Relaxed surfaces of AgPd (R-3m)

Miller indices refer to the conventional cell with roughly a = 2.8 Å, c = 27.8 Å. A slab's termination, or an adsorbate's site, needn't be the most stable one. Unless it was free, the lattice is the bulk crystal's, which may come from another functional.

A (0001) slab (4 Ag and 4 Pd atoms), relaxed in r2SCAN:
8
Lattice="2.823 0 0 -1.4115 2.4448 0 0 0 30.5093" pbc="T T F"
Ag 0 0 7.209
Pd 0 1.63 9.499
Pd 1.412 0.815 11.753
Ag 0 0 14.05
Ag 0 1.63 16.459
Pd 1.412 0.815 18.756
Pd 0 0 21.01
Ag 0 1.63 23.3

A (10-14) slab (14 Ag and 14 Pd atoms), relaxed in r2SCAN:
28
Lattice="2.823 0 0 0 9.8141 0 0 0 28.2661" pbc="T T F"
Ag 1.412 0.799 7.091
Ag 0 3.385 7.084
Pd 1.412 5.851 7.327
Pd 0 8.211 7.361
Ag 0 1.61 9.425
Ag 1.412 4.137 9.476
Pd 0 6.598 9.616
Pd 1.412 9.019 9.584
Ag 1.412 2.404 11.774
Ag 0 4.938 11.83
Pd 0 9.801 11.837
Pd 1.412 7.4 11.874
Pd 1.412 0.791 14.114
Ag 0 3.225 14.114
Ag 1.412 5.777 14.152
Pd 0 8.211 14.152
Pd 0 1.602 16.392
Ag 1.412 4.064 16.436
Pd 1.412 9.015 16.429
Ag 0 6.598 16.492
Pd 1.412 2.404 18.65
Pd 0 9.797 18.682
Ag 0 4.865 18.79
Ag 1.412 7.392 18.841
Pd 1.412 0.791 20.905
Pd 0 3.151 20.939
Ag 1.412 5.617 21.182
Ag 0 8.203 21.175

A (10-17) slab (14 Ag and 14 Pd atoms), relaxed in r2SCAN:
28
Lattice="2.823 0 0 -1.4115 10.8735 0 0 0 28.4017" pbc="T T F"
Ag 0 2.774 7.162
Pd 1.412 0.522 7.878
Pd 1.412 9.127 8.326
Ag 0 6.702 8.572
Ag 1.412 4.24 9.111
Pd 0 1.894 9.853
Pd 0 10.381 10.412
Ag 1.412 7.937 10.784
Ag 0 5.459 11.258
Pd 1.412 3.124 11.87
Pd 0 0.785 12.431
Ag 0 9.239 12.915
Ag 1.412 6.74 13.384
Pd 0 4.371 13.917
Pd 1.412 2.042 14.485
Ag 1.412 10.547 15.018
Ag 0 8.047 15.487
Pd 1.412 5.628 15.97
Pd 0 3.289 16.532
Ag 1.412 0.955 17.143
Ag 1.412 9.349 17.618
Pd 0 6.906 17.99
Pd 1.412 4.52 18.549
Ag 0 2.173 19.291
Ag 0 10.584 19.829
Pd 1.412 8.16 20.076
Pd 0 5.892 20.524
Ag 1.412 3.639 21.24
